Relaxed point defects in CaTiO3 (R-3)

Each is one defect in a periodic cell, named by the atoms that it adds and removes. Nearby atoms may have rearranged, and its site needn't be the most stable one. Unless it was free, the lattice is the bulk crystal's, which may come from another functional.

Ti in place of one O atom (Ca12O35Ti13, charge +1, atomic moments summing to 0.9 μB), loosely relaxed in r2SCAN:
60
Lattice="-2.6423 -7.6275 5.003 -7.9268 1.5255 5.003 -7.9268 -1.5255 -5.003" pbc="T T T"
Ca -7.796 -1.427 -3.015
Ti -10.552 -3.026 -2.502
Ca -7.815 -4.568 -2.041
O -11.111 -4.566 -1.244
O -11.654 -1.79 -1.248
O -8.979 -6.291 -1.107
O -6.416 -1.822 -1.139
Ti -5.29 -3.084 -0.199
Ti -10.601 -3.04 -0.029
Ti -2.636 -1.531 0.067
Ti -10.525 -6.098 0.201
Ti -13.239 -1.502 0.177
Ti -7.87 -1.524 0.201
O -9.423 -7.26 1.148
O -12.186 -6.395 1.109
O -6.876 -6.394 1.141
O -4.659 -4.513 1.122
O -6.869 -2.883 1.084
O -9.539 -1.859 1.071
O -14.876 -1.803 1.098
O -7.414 0.032 1.142
O -12.656 0.095 1.099
O -10.068 -4.513 1.168
O -12.159 -2.711 1.167
O -4.283 -1.797 1.224
O -2.042 0.005 1.27
Ca -13.151 -4.566 2.049
Ca -10.565 -0.03 1.979
Ca -5.362 0.102 2.05
Ca -7.985 -4.634 2.064
Ca -5.37 -3.091 2.93
Ca -7.849 -7.655 2.976
Ca -13.156 -7.542 2.983
Ca -10.564 -3.023 3.044
O -11.618 -1.175 3.85
O -9.021 -0.354 3.849
O -11.075 -7.686 3.851
O -16.465 -7.634 3.893
O -5.755 -7.649 3.871
O -8.873 -5.852 3.918
O -14.198 -5.752 3.877
O -3.586 -5.806 3.917
O -6.346 -4.865 3.88
O -11.611 -4.849 3.89
O -8.477 -3.16 3.921
O -13.691 -3.108 3.881
O -6.293 -1.232 3.858
Ti -15.818 -6.074 4.771
Ti -10.538 -6.13 4.771
Ti -5.269 -6.054 4.8
Ti -7.886 -1.545 4.806
Ti -13.173 -4.575 5.259
Ti -7.911 -4.585 5.255
O -12.106 -5.858 6.13
O -6.776 -5.847 6.14
O -7.333 -2.996 6.147
O -9.507 -4.955 6.167
O -9.509 -1.251 6.253
Ca -10.516 -3.154 7.068
Ca -10.633 -6.15 7.979

Ti in place of one O atom (Ca12O35Ti13, charge +5, atomic moments summing to 0.6 μB), loosely relaxed in r2SCAN:
60
Lattice="-2.6423 -7.6275 5.003 -7.9268 1.5255 5.003 -7.9268 -1.5255 -5.003" pbc="T T T"
Ca -7.825 -1.38 -2.967
Ca -7.852 -4.62 -2.034
O -10.994 -4.425 -1.294
O -11.441 -1.831 -1.274
O -9.012 -6.325 -1.1
O -6.431 -1.803 -1.108
Ti -5.333 -3.137 -0.221
Ti -2.542 -1.532 -0.182
Ti -10.672 -3.083 0.146
Ti -10.521 -6.174 0.204
Ti -13.351 -1.422 0.268
Ti -7.762 -1.446 0.294
O -4.615 -4.503 1.043
O -9.454 -1.972 1.014
O -12.2 -6.441 1.112
O -6.893 -6.391 1.127
O -6.782 -2.881 1.107
O -14.904 -1.774 1.137
O -12.663 0.095 1.13
O -9.434 -7.276 1.162
O -10.147 -4.55 1.178
O -12.14 -2.665 1.182
O -1.633 -2.661 1.244
O -7.39 0.035 1.225
O -4.194 -1.745 1.256
O -2.077 -0.077 1.273
Ca -10.521 -0.089 1.802
Ca -13.188 -4.57 2.008
Ca -8.012 -4.62 2.043
Ca -5.36 0.148 2.099
Ti -2.779 -1.47 2.42
Ca -5.338 -3.173 2.936
Ca -7.795 -7.64 3.001
Ca -13.167 -7.463 2.981
Ca -10.604 -3.075 3.176
O -5.64 -7.64 3.837
O -11.666 -4.932 3.848
O -13.7 -3.084 3.827
O -8.975 -0.384 3.8
O -16.448 -7.687 3.937
O -8.918 -5.844 3.905
O -14.24 -5.712 3.865
O -3.63 -5.673 3.871
O -6.394 -4.896 3.868
O -8.464 -3.141 3.9
O -11.606 -1.126 3.85
O -11.145 -7.782 3.965
O -6.2 -1.288 3.961
Ti -10.567 -6.128 4.766
Ti -15.811 -6.048 4.789
Ti -5.287 -6 4.812
Ti -7.82 -1.625 4.79
Ti -7.946 -4.63 5.239
Ti -13.181 -4.595 5.253
O -12.112 -5.851 6.127
O -6.79 -5.835 6.135
O -9.541 -4.982 6.146
O -7.411 -2.983 6.146
Ca -10.481 -3.137 7.015
Ca -10.664 -6.064 8.002

Ti in place of one Ca atom (Ca11O36Ti13, charge +1, atomic moments summing to 0.9 μB), loosely relaxed in r2SCAN:
60
Lattice="-2.6423 -7.6275 5.003 -7.9268 1.5255 5.003 -7.9268 -1.5255 -5.003" pbc="T T T"
Ti -7.891 -1.466 -2.857
Ca -7.981 -4.536 -2.048
O -8.974 -2.609 -1.29
O -6.457 -1.845 -1.274
O -11.707 -1.806 -1.159
O -11.083 -4.635 -1.132
O -8.974 -6.377 -1.003
Ti -5.3 -3.075 -0.281
Ti -10.611 -3.02 -0.283
Ti -7.938 -1.518 0.172
Ti -10.559 -6.115 0.257
Ti -13.29 -1.503 0.274
Ti -2.616 -1.497 0.262
O -9.59 -1.849 1.042
O -12.226 -6.376 1.095
O -6.942 -6.433 1.127
O -9.979 -4.556 1.118
O -4.738 -4.497 1.105
O -12.175 -2.808 1.091
O -6.841 -2.762 1.062
O -4.291 -1.749 1.094
O -7.426 0.041 1.092
O -1.751 0.016 1.117
O -12.609 0.053 1.107
O -9.68 -7.632 1.207
O -14.989 -1.579 1.195
Ca -10.544 -0.002 2.04
Ca -5.347 0.052 2.047
Ca -13.224 -4.603 2.078
Ca -7.882 -4.558 2.053
Ca -13.136 -7.724 2.91
Ca -10.588 -3.047 2.918
Ca -5.248 -2.965 2.944
Ca -7.911 -7.66 2.964
O -11.017 -7.677 3.756
O -9.065 -0.305 3.848
O -16.403 -7.694 3.879
O -5.819 -7.651 3.95
O -14.154 -5.873 3.888
O -8.878 -5.799 3.892
O -3.624 -5.75 3.854
O -11.632 -4.817 3.909
O -6.328 -4.772 3.881
O -13.8 -3.126 3.875
O -8.509 -3.124 3.883
O -11.604 -1.203 3.864
O -6.34 -1.199 3.964
Ti -5.255 -6.037 4.744
Ti -15.763 -6.151 4.753
Ti -10.525 -6.096 4.764
Ti -8.012 -1.561 4.763
Ti -13.192 -4.583 5.263
Ti -7.893 -4.581 5.263
O -6.788 -5.87 6.118
O -7.376 -2.978 6.143
O -9.524 -1.336 6.099
O -12.107 -5.823 6.154
O -9.518 -4.936 6.154
Ca -10.574 -3.109 7.047
Ca -10.596 -6.117 8.052

Ti in place of one Ca atom (Ca25O78Ti27, charge +2), relaxed in r2SCAN:
130
Lattice="-2.6423 10.6785 5.003 10.569 -3.051 5.003 7.9268 7.6275 -5.003" pbc="T T T"
Ti 7.94 7.639 -2.916
Ca 7.918 4.599 -2.052
Ca 5.306 9.161 -2.052
Ca 10.573 9.146 -2.048
O 6.912 6.513 -1.285
O 9.404 7.317 -1.298
O 7.466 9.076 -1.287
O 10.011 4.516 -1.152
O 4.746 4.544 -1.124
O 12.198 6.426 -1.127
O 4.185 7.396 -1.146
O 9.597 10.999 -1.148
O 6.848 11.94 -1.125
Ti 5.277 6.142 -0.281
Ti 10.551 6.082 -0.285
Ti 7.967 10.684 -0.281
Ti 2.731 1.503 -0.245
Ti 15.848 6.201 -0.249
Ti 5.218 15.209 -0.248
Ti 10.574 3.053 0.244
Ti 2.64 7.644 0.249
Ti 7.928 7.637 0.159
Ti 10.584 12.217 0.247
Ti 5.308 3.084 0.266
Ti 13.189 7.644 0.264
Ti 5.301 12.186 0.266
O 9.005 6.37 1.038
O 6.297 7.344 1.044
O 8.495 9.197 1.042
O 3.262 0.098 1.111
O 6.372 1.811 1.143
O 3.604 2.769 1.117
O 8.942 2.754 1.135
O 5.878 4.659 1.109
O 11.103 4.663 1.096
O 14.311 6.323 1.113
O 3.767 6.381 1.103
O 11.541 7.352 1.106
O 16.797 7.359 1.111
O 3.195 9.208 1.139
O 13.761 9.2 1.143
O 6.38 10.906 1.11
O 11.66 10.954 1.137
O 3.669 11.903 1.145
O 8.926 11.87 1.101
O 5.881 13.819 1.116
O 3.737 15.451 1.113
O 0.849 1.457 1.232
O 11.676 1.824 1.172
O 14.278 2.786 1.189
O 0.549 4.573 1.187
O 16.83 4.588 1.233
O 1.019 7.303 1.172
O 11.094 13.789 1.172
O 8.969 15.564 1.181
O 6.126 16.863 1.227
Ca 5.318 0.013 2.065
Ca 2.66 4.632 2.066
Ca 7.954 4.591 2.056
Ca 13.169 4.581 2.068
Ca 5.281 9.145 2.06
Ca 10.562 9.182 2.06
Ca 15.843 9.182 2.066
Ca 2.635 13.712 2.066
Ca 7.966 13.707 2.063
Ca 10.549 6.14 2.946
Ca 7.924 10.655 2.949
Ca 13.209 1.517 3.011
Ca 7.951 1.561 2.955
Ca -0.012 6.132 3.012
Ca 5.324 6.122 2.951
Ca 2.661 10.661 2.961
Ca 13.187 10.695 2.958
Ca 10.6 15.272 3.011
O 9.562 -1.169 3.865
O 6.85 -0.226 3.867
O 4.73 1.481 3.902
O 10.017 1.464 3.945
O 6.937 3.371 3.894
O 12.209 3.353 3.915
O 9.508 4.32 3.898
O 4.22 4.355 3.895
O 2.081 6.076 3.914
O 7.409 6.064 3.887
O 12.628 6.067 3.898
O 4.271 7.934 3.9
O 14.868 7.935 3.904
O 9.562 7.971 3.892
O 1.542 8.918 3.939
O 6.833 8.881 3.891
O 12.128 8.913 3.897
O -0.509 10.632 3.866
O 4.736 10.635 3.896
O 15.282 10.628 3.871
O 10.019 10.665 3.899
O 1.666 12.507 3.873
O 6.947 12.495 3.895
O 12.235 12.531 3.946
O 14.743 13.446 3.865
O 4.203 13.492 3.903
O 9.506 13.488 3.913
O 12.12 -0.269 4.038
O -1.014 7.968 4.033
O 12.691 15.218 4.036
Ti 5.296 3.067 4.771
Ti 10.573 3.075 4.808
Ti 2.654 7.634 4.807
Ti 7.933 7.637 4.805
Ti 13.211 7.64 4.774
Ti 5.293 12.209 4.771
Ti 10.566 12.21 4.808
Ti 10.529 0.02 5.261
Ti 7.931 4.593 5.265
Ti 0.03 9.201 5.261
Ti 5.297 9.159 5.266
Ti 10.571 9.162 5.266
Ti 13.234 13.701 5.269
O 6.289 4.281 6.143
O 11.664 7.902 6.149
O 5.845 10.739 6.144
O 9.031 3.338 6.166
O 8.482 6.16 6.163
O 6.379 7.899 6.163
O 3.66 8.833 6.168
O 8.939 8.852 6.164
O 11.103 10.745 6.169
Ca 5.288 6.117 7.067
Ca 10.572 6.116 7.063
Ca 7.936 10.685 7.065
Ca 7.93 7.635 8.041
